Relaxed structures from a DFT study of these cases:
- the reaction O-H* + HfCl4 → O-HfCl3* + HCl at a full inhibitor layer of ethanol (bound by EtOH + OH* → C2H5O* + H2O; 5.4 per nm²), less one molecule per cell, on amorphous Al2O3 with 7.2 OH per nm²
- HfCl4 adsorbed on a full inhibitor layer of ethanol (bound by EtOH + OH* → C2H5O* + H2O; 5.4 per nm²), less one molecule per cell, on amorphous Al2O3 with 7.2 OH per nm²
- the reaction [C2H5O]* + HfCl4 → Cl* + [C2H5O]HfCl3 at a full inhibitor layer of ethanol (bound by EtOH + OH* → C2H5O* + H2O; 5.4 per nm²), less one molecule per cell, on amorphous Al2O3 with 7.2 OH per nm²
- the reaction O-H* + HfCl4 → O-HfCl3* + HCl at a full inhibitor layer of ethanol (bound by EtOH + OH* → C2H5O* + H2O; 5.4 per nm²) on amorphous Al2O3 with 7.2 OH per nm²
- the reaction [C2H5O]* + HfCl4 → Cl* + [C2H5O]HfCl3 at a full inhibitor layer of ethanol (bound by EtOH + OH* → C2H5O* + H2O; 5.4 per nm²) on amorphous Al2O3 with 7.2 OH per nm²
- HfCl4 adsorbed on a full inhibitor layer of ethanol (bound by EtOH + OH* → C2H5O* + H2O; 5.4 per nm²) on amorphous Al2O3 with 7.2 OH per nm²

They can include metastable forms and reference structures, such as a clean host or a free molecule. Learned potentials proposed many of the starting structures, and made any amorphous part.

A slab (Al36C10H34O61), relaxed in r2SCAN+rVV10 with the first 52 atoms held:
141
Lattice="10.3634 0 0 -0.0736 10.699 0 0 0 27.5" pbc="T T F"
H 0.559 4.656 6
H 9.607 0.713 6.199
H 5.632 10.403 6.731
O 0.467 5.129 6.829
O 9.748 10.666 6.761
H 9.216 6.821 7.071
O 5.081 10.394 7.52
H 5.85 3.325 7.611
H 1.074 0.032 7.696
O 8.667 6.339 7.703
O 9.895 2.857 7.856
O 7.309 9.059 7.923
O 7.394 1.112 8.008
O 5.21 2.731 8.013
O 2.407 3.369 8.13
Al 9.449 4.684 8.081
Al 1.776 5.05 8.104
O 2.843 6.349 8.106
Al 8.641 10.293 8.097
O 1.708 0.529 8.281
Al 1.059 2.227 8.485
Al 5.694 1.061 8.626
O 7.882 4.029 8.639
O 9.609 8.793 8.656
Al 8.473 2.212 8.85
Al 5.698 9.097 8.78
Al 8.071 7.672 8.858
O 3.776 9.044 9.201
Al 3.864 3.176 9.336
O 0.419 4.942 9.326
O 9.387 0.712 9.424
Al 3.141 7.388 9.432
O 4.031 1.361 9.509
O 6.329 7.542 9.528
Al 2.936 10.63 9.5
O 5.972 10.427 9.972
Al 6.879 4.149 10.114
O 0.801 2.328 10.245
O 5.134 4.168 10.174
Al 10.305 8.272 10.16
O 1.593 7.613 10.329
O 9.011 7.104 10.36
O 7.605 2.534 10.503
O 2.728 4.054 10.619
Al 0.226 0.58 10.739
O 4.096 6.629 10.674
Al 0.954 4.024 10.781
O 1.936 10.629 10.955
O 7.274 5.504 11.122
Al 5.875 6.843 11.183
O 9.971 9.604 11.252
Al 4.009 4.947 11.604
Al 5.874 10.122 11.639
Al 8.896 5.925 11.703
O 10.08 4.565 11.96
Al 8.005 1.817 12.095
Al 2.005 7.272 12.082
O 9.719 1.297 12.208
O 6.363 8.457 12.194
O 4.381 10.569 12.492
O 6.87 0.548 12.593
O 2.488 5.64 12.592
O 5.231 5.977 12.623
O 0.302 7.437 12.68
Al 2.551 10.418 12.683
O 4.508 3.585 12.756
Al 10.121 9.146 12.903
O 2.753 8.545 13.053
O 7.595 3.118 13.172
O 2.292 1.475 13.301
O 8.641 5.94 13.51
O 0.904 10.257 13.529
Al 0.372 1.247 13.73
Al 3.527 2.556 13.759
Al 6.009 3.364 13.795
Al 9.716 4.355 13.848
Al 7.084 8.526 13.868
O 8.833 8.615 13.942
Al 5.391 0.249 14.025
Al 2.27 5.404 14.326
Al 5.131 6.176 14.325
O 0.137 2.88 14.354
O 5.067 1.925 14.483
Al 9.962 7.055 14.454
O 0.575 5.527 14.588
O 6.498 7.166 14.797
O 6.634 9.991 14.803
O 2.883 3.812 14.885
O 6.024 4.744 14.925
O 3.493 6.607 14.888
Al 2.85 8.381 14.921
O 3.908 10.013 14.888
O 9.468 0.809 15.01
Al 7.647 5.65 15.09
O 0.994 8.065 15.179
O 8.619 4.183 15.358
Al 8.039 10.659 15.707
Al 9.229 2.526 15.751
O 8.851 6.785 15.937
H 3.93 10.063 15.863
H 0.812 8.428 16.055
H 2.58 2.205 16.163
C 2.539 3.299 16.221
O 7.59 1.593 16.305
H 8.532 7.641 16.3
H 1.506 3.559 16.433
O 3.035 8.678 16.674
O 8.452 9.409 16.848
H 4.946 1.047 16.883
H 4.536 3.593 16.951
C 3.512 3.833 17.235
H 0.083 9.909 17.18
O 10.012 2.65 17.308
H 6.455 2.959 17.318
H 3.423 4.917 17.33
H 0.226 5.299 17.372
C 6.823 1.939 17.461
H 2.009 7.102 17.549
C 5.678 0.977 17.69
C 2.882 7.758 17.719
C 9.579 9.48 17.711
H 3.759 7.095 17.774
H 5.965 10.646 17.762
H 9.84 8.455 18.01
H 8.609 3.983 18.071
H 3.301 3.388 18.209
H 7.485 1.946 18.331
C 9.622 3.599 18.271
C 0.193 4.796 18.341
H 9.254 0.672 18.648
H 5.169 1.218 18.626
H 1.202 4.493 18.627
C 9.304 10.326 18.938
C 2.717 8.478 19.043
H 1.85 9.14 19.011
H 10.197 5.516 19.083
H 9.582 3.111 19.257
H 3.599 9.088 19.253
H 8.405 9.973 19.447
H 10.142 10.273 19.637
H 2.582 7.767 19.862

A slab (Al36C10H34O61), relaxed in r2SCAN+rVV10 with the first 52 atoms held:
141
Lattice="10.3634 0 0 -0.0736 10.699 0 0 0 27.5" pbc="T T F"
H 0.559 4.656 6
H 9.607 0.713 6.199
H 5.632 10.403 6.731
O 0.467 5.129 6.829
O 9.748 10.666 6.761
H 9.216 6.821 7.071
O 5.081 10.394 7.52
H 5.85 3.325 7.611
H 1.074 0.032 7.696
O 8.667 6.339 7.703
O 9.895 2.857 7.856
O 7.309 9.059 7.923
O 7.394 1.112 8.008
O 5.21 2.731 8.013
O 2.407 3.369 8.13
Al 9.449 4.684 8.081
Al 1.776 5.05 8.104
O 2.843 6.349 8.106
Al 8.641 10.293 8.097
O 1.708 0.529 8.281
Al 1.059 2.227 8.485
Al 5.694 1.061 8.626
O 7.882 4.029 8.639
O 9.609 8.793 8.656
Al 8.473 2.212 8.85
Al 5.698 9.097 8.78
Al 8.071 7.672 8.858
O 3.776 9.044 9.201
Al 3.864 3.176 9.336
O 0.419 4.942 9.326
O 9.387 0.712 9.424
Al 3.141 7.388 9.432
O 4.031 1.361 9.509
O 6.329 7.542 9.528
Al 2.936 10.63 9.5
O 5.972 10.427 9.972
Al 6.879 4.149 10.114
O 0.801 2.328 10.245
O 5.134 4.168 10.174
Al 10.305 8.272 10.16
O 1.593 7.613 10.329
O 9.011 7.104 10.36
O 7.605 2.534 10.503
O 2.728 4.054 10.619
Al 0.226 0.58 10.739
O 4.096 6.629 10.674
Al 0.954 4.024 10.781
O 1.936 10.629 10.955
O 7.274 5.504 11.122
Al 5.875 6.843 11.183
O 9.971 9.604 11.252
Al 4.009 4.947 11.604
Al 5.876 10.121 11.639
Al 8.895 5.925 11.706
O 10.081 4.567 11.962
Al 8.005 1.818 12.096
Al 2.001 7.274 12.084
O 9.72 1.302 12.201
O 6.366 8.454 12.19
O 4.38 10.564 12.49
O 6.869 0.551 12.589
O 2.487 5.641 12.591
O 5.229 5.978 12.623
O 0.299 7.439 12.683
Al 2.55 10.417 12.684
O 4.51 3.585 12.755
Al 10.117 9.148 12.906
O 2.749 8.545 13.058
O 7.594 3.119 13.172
O 2.293 1.476 13.294
O 8.641 5.939 13.515
O 0.902 10.261 13.527
Al 0.371 1.252 13.723
Al 3.526 2.557 13.756
Al 6.009 3.362 13.797
Al 9.719 4.356 13.853
Al 7.08 8.518 13.866
O 8.829 8.619 13.948
Al 5.383 0.247 14.025
Al 2.27 5.404 14.325
Al 5.13 6.174 14.326
O 0.145 2.883 14.355
O 5.063 1.923 14.481
Al 9.96 7.056 14.46
O 0.576 5.53 14.591
O 6.497 7.162 14.799
O 6.625 9.985 14.792
O 2.886 3.815 14.883
O 6.024 4.742 14.927
O 3.491 6.609 14.89
Al 2.847 8.384 14.927
O 3.892 10.023 14.888
O 9.45 0.816 14.977
Al 7.647 5.646 15.096
O 0.987 8.07 15.187
O 8.62 4.177 15.362
Al 9.23 2.519 15.75
Al 8.035 10.655 15.684
O 8.852 6.781 15.941
H 3.907 10.081 15.862
H 0.81 8.432 16.064
H 2.523 2.213 16.154
C 2.541 3.308 16.221
O 7.588 1.582 16.308
H 8.555 7.632 16.331
H 1.526 3.617 16.452
O 3.027 8.687 16.68
H 4.957 1.062 16.912
H 4.565 3.492 16.917
O 8.447 9.435 16.856
C 3.56 3.785 17.22
O 10.032 2.609 17.298
H 3.532 4.872 17.32
H 2.362 6.863 17.41
H 0.046 9.895 17.392
C 6.869 1.854 17.514
H 6.527 2.893 17.471
H 0.23 5.267 17.487
H 4.881 6.928 17.489
C 5.701 0.911 17.697
C 2.907 7.768 17.732
H 5.957 10.566 17.683
C 9.424 9.713 17.856
H 8.626 3.907 18.117
H 3.343 3.346 18.196
C 9.639 3.513 18.301
C 4.27 7.378 18.276
H 9.824 7.644 18.34
H 7.56 1.77 18.359
C 0.212 4.704 18.425
H 9.175 10.646 18.38
H 2.307 8.213 18.539
H 4.796 8.264 18.638
H 5.217 1.095 18.659
H 1.226 4.384 18.672
C 9.508 8.564 18.838
H 4.181 6.665 19.101
H 10.231 5.375 19.218
H 9.598 2.982 19.265
H 8.529 8.385 19.291
H 10.223 8.787 19.632

A slab (Al36C10Cl4H34HfO61), relaxed in r2SCAN+rVV10 with the first 52 atoms held:
146
Lattice="10.3634 0 0 -0.0736 10.699 0 0 0 27.5" pbc="T T F"
H 0.559 4.656 6
H 9.607 0.713 6.199
H 5.632 10.403 6.731
O 0.467 5.129 6.829
O 9.748 10.666 6.761
H 9.216 6.821 7.071
O 5.081 10.394 7.52
H 5.85 3.325 7.611
H 1.074 0.032 7.696
O 8.667 6.339 7.703
O 9.895 2.857 7.856
O 7.309 9.059 7.923
O 7.394 1.112 8.008
O 5.21 2.731 8.013
O 2.407 3.369 8.13
Al 9.449 4.684 8.081
Al 1.776 5.05 8.104
O 2.843 6.349 8.106
Al 8.641 10.293 8.097
O 1.708 0.529 8.281
Al 1.059 2.227 8.485
Al 5.694 1.061 8.626
O 7.882 4.029 8.639
O 9.609 8.793 8.656
Al 8.473 2.212 8.85
Al 5.698 9.097 8.78
Al 8.071 7.672 8.858
O 3.776 9.044 9.201
Al 3.864 3.176 9.336
O 0.419 4.942 9.326
O 9.387 0.712 9.424
Al 3.141 7.388 9.432
O 4.031 1.361 9.509
O 6.329 7.542 9.528
Al 2.936 10.63 9.5
O 5.972 10.427 9.972
Al 6.879 4.149 10.114
O 0.801 2.328 10.245
O 5.134 4.168 10.174
Al 10.305 8.272 10.16
O 1.593 7.613 10.329
O 9.011 7.104 10.36
O 7.605 2.534 10.503
O 2.728 4.054 10.619
Al 0.226 0.58 10.739
O 4.096 6.629 10.674
Al 0.954 4.024 10.781
O 1.936 10.629 10.955
O 7.274 5.504 11.122
Al 5.875 6.843 11.183
O 9.971 9.604 11.252
Al 4.009 4.947 11.604
Al 5.884 10.125 11.641
Al 8.893 5.931 11.718
O 10.076 4.569 11.964
Al 8.034 1.812 12.089
Al 2.005 7.267 12.08
O 9.742 1.297 12.208
O 6.376 8.464 12.205
O 4.404 10.575 12.512
O 6.89 0.549 12.597
O 2.463 5.629 12.596
O 5.217 5.976 12.609
O 4.534 3.555 12.711
O 0.297 7.424 12.677
Al 2.572 10.422 12.672
Al 10.144 9.15 12.903
O 2.762 8.55 13.036
O 7.666 3.131 13.169
O 2.323 1.473 13.315
O 8.627 5.926 13.539
O 0.928 10.263 13.522
Al 0.406 1.261 13.727
Al 6.043 3.366 13.73
Al 3.571 2.549 13.756
Al 9.63 4.328 13.847
Al 7.102 8.517 13.881
O 8.85 8.63 13.94
Al 5.463 0.237 14.043
O 0.148 2.897 14.344
Al 2.247 5.395 14.331
Al 5.127 6.167 14.311
Al 9.916 7.057 14.435
O 5.128 1.922 14.458
O 0.543 5.511 14.682
O 6.465 7.177 14.796
O 6.759 10.015 14.848
O 2.927 3.822 14.865
O 6.013 4.72 14.85
O 3.486 6.598 14.869
Al 2.872 8.367 14.899
O 4.036 9.939 14.905
O 9.511 0.815 15.001
O 1.005 8.041 15.13
Al 7.586 5.615 15.254
O 8.61 4.147 15.41
Al 9.305 2.523 15.79
Al 8.175 10.617 15.783
O 8.797 6.884 15.901
H 4.065 9.93 15.884
H 0.919 8.255 16.067
H 2.801 2.227 16.186
C 2.688 3.318 16.232
O 7.796 1.489 16.544
H 1.647 3.501 16.49
H 0.323 5.62 16.563
O 2.971 8.657 16.671
H 5.768 1.309 16.855
H 6.416 2.948 16.863
H 4.689 3.781 16.853
O 9.057 9.496 16.982
H 0.067 0.41 17.179
C 6.599 1.929 17.205
O 10.319 2.645 17.198
C 3.668 3.927 17.193
H 3.505 4.999 17.308
H 0.776 9.539 17.305
H 2.687 6.8 17.521
H 4.347 7.369 17.521
Cl 6.804 5.638 17.619
C 3.308 7.692 17.645
C 10.256 10.111 17.602
Hf 8.256 7.633 17.662
Cl 0.312 6.043 17.824
Cl 6.319 9.019 17.807
H 3.55 3.463 18.173
C 9.988 2.827 18.548
C 6.673 1.881 18.712
H 9.352 3.716 18.68
H 9.407 1.974 18.917
C 3.107 8.241 19.04
H 6.967 0.888 19.057
H 5.682 2.094 19.119
H 7.363 2.623 19.108
H 1.415 3.885 19.146
C 10.164 10.19 19.106
H 1.543 2.127 19.243
H 2.054 8.466 19.222
H 3.682 9.159 19.173
C 0.872 2.975 19.4
H 9.199 10.583 19.426
H 0.652 0.171 19.456
H -0.042 9.233 19.595
H 3.436 7.518 19.79
Cl 8.668 7.324 19.976
H 0.612 3.019 20.46

A slab (Al36C10Cl3H33HfO61), relaxed in r2SCAN+rVV10 with the first 52 atoms held:
144
Lattice="10.3634 0 0 -0.0736 10.699 0 0 0 27.5" pbc="T T F"
H 0.559 4.656 6
H 9.607 0.713 6.199
H 5.632 10.403 6.731
O 0.467 5.129 6.829
O 9.748 10.666 6.761
H 9.216 6.821 7.071
O 5.081 10.394 7.52
H 5.85 3.325 7.611
H 1.074 0.032 7.696
O 8.667 6.339 7.703
O 9.895 2.857 7.856
O 7.309 9.059 7.923
O 7.394 1.112 8.008
O 5.21 2.731 8.013
O 2.407 3.369 8.13
Al 9.449 4.684 8.081
Al 1.776 5.05 8.104
O 2.843 6.349 8.106
Al 8.641 10.293 8.097
O 1.708 0.529 8.281
Al 1.059 2.227 8.485
Al 5.694 1.061 8.626
O 7.882 4.029 8.639
O 9.609 8.793 8.656
Al 8.473 2.212 8.85
Al 5.698 9.097 8.78
Al 8.071 7.672 8.858
O 3.776 9.044 9.201
Al 3.864 3.176 9.336
O 0.419 4.942 9.326
O 9.387 0.712 9.424
Al 3.141 7.388 9.432
O 4.031 1.361 9.509
O 6.329 7.542 9.528
Al 2.936 10.63 9.5
O 5.972 10.427 9.972
Al 6.879 4.149 10.114
O 0.801 2.328 10.245
O 5.134 4.168 10.174
Al 10.305 8.272 10.16
O 1.593 7.613 10.329
O 9.011 7.104 10.36
O 7.605 2.534 10.503
O 2.728 4.054 10.619
Al 0.226 0.58 10.739
O 4.096 6.629 10.674
Al 0.954 4.024 10.781
O 1.936 10.629 10.955
O 7.274 5.504 11.122
Al 5.875 6.843 11.183
O 9.971 9.604 11.252
Al 4.009 4.947 11.604
Al 5.882 10.121 11.64
Al 8.895 5.94 11.724
O 10.073 4.572 11.958
Al 8.023 1.809 12.085
Al 1.992 7.259 12.083
O 9.734 1.296 12.203
O 6.377 8.456 12.2
O 4.392 10.549 12.513
O 6.887 0.54 12.59
O 2.486 5.632 12.598
O 5.223 5.996 12.626
O 4.531 3.56 12.712
O 0.278 7.415 12.66
Al 2.555 10.405 12.669
Al 10.134 9.132 12.905
O 2.744 8.542 13.046
O 7.636 3.114 13.164
O 2.319 1.459 13.298
O 8.618 5.937 13.549
O 0.912 10.256 13.523
Al 0.404 1.258 13.711
Al 3.553 2.55 13.737
Al 6.031 3.351 13.739
Al 9.698 4.35 13.842
Al 7.103 8.513 13.862
Al 5.408 0.224 14.042
O 8.846 8.619 13.961
O 0.166 2.89 14.328
Al 2.263 5.397 14.336
Al 5.142 6.179 14.332
O 5.096 1.91 14.456
Al 9.929 7.035 14.472
O 0.564 5.517 14.593
O 6.028 4.724 14.844
O 6.501 7.189 14.848
O 6.703 10.001 14.814
O 2.914 3.808 14.855
O 3.498 6.605 14.887
Al 2.847 8.364 14.917
O 3.996 9.927 14.932
O 9.514 0.824 15.004
O 0.982 8.04 15.123
Al 7.623 5.585 15.203
O 8.639 4.152 15.378
Al 8.151 0.016 15.691
Al 9.301 2.539 15.761
H 4.05 9.936 15.908
O 8.836 6.827 15.984
H 0.888 8.356 16.031
H 2.806 2.158 16.11
C 2.661 3.243 16.195
O 7.682 1.593 16.366
H 1.614 3.401 16.442
O 2.872 8.662 16.688
H 0.294 10.287 16.651
H 4.643 3.747 16.821
H 5.7 1.561 16.914
O 8.728 9.562 16.926
H 6.541 3.095 17.125
O 10.193 2.656 17.247
C 3.623 3.839 17.181
C 6.635 2.017 17.252
H 3.414 4.897 17.35
H 2.051 6.912 17.441
C 10.089 9.802 17.445
H 0.507 5.257 17.514
Hf 7.871 7.709 17.466
Cl 6.61 5.635 17.631
H 3.798 7.073 17.622
C 2.856 7.638 17.656
H 0.163 8.819 17.653
Cl 5.886 8.997 17.757
H 3.539 3.321 18.139
H 8.863 3.949 18.184
C 9.871 3.525 18.306
C 0.498 4.666 18.435
H 9.703 0.91 18.471
H 1.502 4.289 18.624
C 6.898 1.667 18.697
C 10.059 10.637 18.694
H 7.019 0.592 18.826
H 0.797 0.104 19.025
H 7.783 2.174 19.077
C 2.666 8.185 19.057
H 9.863 2.957 19.25
H 1.694 8.668 19.175
H 6.042 1.983 19.299
H 0.222 5.321 19.261
H 3.443 8.915 19.285
Cl 8.917 7.487 19.535
H 9.509 10.142 19.493
H 2.727 7.375 19.787

A slab (Al36C8ClH29O60), relaxed in r2SCAN+rVV10 with the first 52 atoms held:
134
Lattice="10.3634 0 0 -0.0736 10.699 0 0 0 27.5" pbc="T T F"
H 0.559 4.656 6
H 9.607 0.713 6.199
H 5.632 10.403 6.731
O 0.467 5.129 6.829
O 9.748 10.666 6.761
H 9.216 6.821 7.071
O 5.081 10.394 7.52
H 5.85 3.325 7.611
H 1.074 0.032 7.696
O 8.667 6.339 7.703
O 9.895 2.857 7.856
O 7.309 9.059 7.923
O 7.394 1.112 8.008
O 5.21 2.731 8.013
O 2.407 3.369 8.13
Al 9.449 4.684 8.081
Al 1.776 5.05 8.104
O 2.843 6.349 8.106
Al 8.641 10.293 8.097
O 1.708 0.529 8.281
Al 1.059 2.227 8.485
Al 5.694 1.061 8.626
O 7.882 4.029 8.639
O 9.609 8.793 8.656
Al 8.473 2.212 8.85
Al 5.698 9.097 8.78
Al 8.071 7.672 8.858
O 3.776 9.044 9.201
Al 3.864 3.176 9.336
O 0.419 4.942 9.326
O 9.387 0.712 9.424
Al 3.141 7.388 9.432
O 4.031 1.361 9.509
O 6.329 7.542 9.528
Al 2.936 10.63 9.5
O 5.972 10.427 9.972
Al 6.879 4.149 10.114
O 0.801 2.328 10.245
O 5.134 4.168 10.174
Al 10.305 8.272 10.16
O 1.593 7.613 10.329
O 9.011 7.104 10.36
O 7.605 2.534 10.503
O 2.728 4.054 10.619
Al 0.226 0.58 10.739
O 4.096 6.629 10.674
Al 0.954 4.024 10.781
O 1.936 10.629 10.955
O 7.274 5.504 11.122
Al 5.875 6.843 11.183
O 9.971 9.604 11.252
Al 4.009 4.947 11.604
Al 5.909 10.105 11.645
Al 8.894 5.951 11.702
Al 8.073 1.688 12.041
O 10.106 4.626 11.977
Al 1.976 7.311 12.087
O 9.802 1.346 12.172
O 6.303 8.397 12.176
O 7.211 0.263 12.435
O 4.445 10.605 12.53
O 2.452 5.657 12.555
O 5.24 5.922 12.605
O 0.288 7.515 12.734
Al 2.549 10.421 12.738
O 4.416 3.578 12.839
Al 10.035 9.217 12.902
O 2.799 8.527 13.051
O 2.226 1.539 13.233
O 7.503 2.77 13.41
O 8.663 5.997 13.505
O 0.881 10.249 13.514
Al 0.403 1.239 13.776
Al 7.023 8.582 13.815
Al 3.389 2.59 13.875
Al 5.885 3.312 13.854
Al 9.847 4.531 13.878
O 8.776 8.682 13.995
Al 5.069 0.188 14.211
O 10.327 2.903 14.246
Al 2.294 5.463 14.281
Al 5.131 6.182 14.294
Al 9.982 7.192 14.527
O 9.148 0.789 14.65
O 4.932 1.909 14.58
O 0.624 5.668 14.636
O 6.489 7.186 14.749
O 3.389 10.241 14.745
O 3.503 6.609 14.84
O 6.416 9.994 14.788
Al 8.635 2.512 14.928
O 6.025 4.744 14.904
Al 2.86 8.393 14.949
O 2.772 3.887 14.968
Al 7.639 5.723 15.052
O 8.604 4.253 15.301
O 1.015 8.187 15.305
H 2.923 0.011 15.461
Al 7.905 10.651 15.619
H 0.771 8.996 15.787
O 8.83 6.83 15.949
O 7.556 1.657 16.199
Cl 1.396 0.77 16.309
H 8.508 7.676 16.331
H 1.467 3.23 16.442
C 2.333 3.883 16.383
H 2.023 4.906 16.617
O 3.516 8.608 16.557
O 8.315 9.471 16.812
H 3.759 2.43 17.043
H 6.176 2.973 16.965
H 4.305 4.124 17.198
H 5.268 0.632 17.253
C 6.81 2.159 17.321
C 3.451 3.448 17.28
H 3.607 6.673 17.3
C 3.664 7.726 17.626
H 5.818 7.841 17.59
H 10.118 9.551 17.825
C 5.989 1.06 17.954
H 7.523 2.573 18.039
C 9.047 9.675 18.017
H 6.628 0.252 18.314
H 3.095 3.456 18.312
C 5.002 7.955 18.31
H 8.996 0.011 18.367
H 2.849 7.872 18.352
H 8.727 7.673 18.742
H 5.05 8.973 18.702
H 5.429 1.454 18.804
H 5.158 7.257 19.138
C 8.585 8.702 19.08
H 7.527 8.842 19.307
H 9.162 8.842 19.997

A molecule (C2Cl3H5HfO), relaxed in r2SCAN+rVV10:
12
C2Cl3H5HfO
C 0.216 1.467 -1.141
C -0.826 0.913 -0.196
O -0.371 -0.287 0.399
H -0.144 2.391 -1.594
H 0.43 0.753 -1.937
H 1.142 1.683 -0.606
H -1.048 1.621 0.606
H -1.759 0.693 -0.722
Hf 0.367 -1.847 1.094
Cl 0.957 -3.233 -0.676
Cl 2.256 -1.28 2.325
Cl -1.22 -2.874 2.448
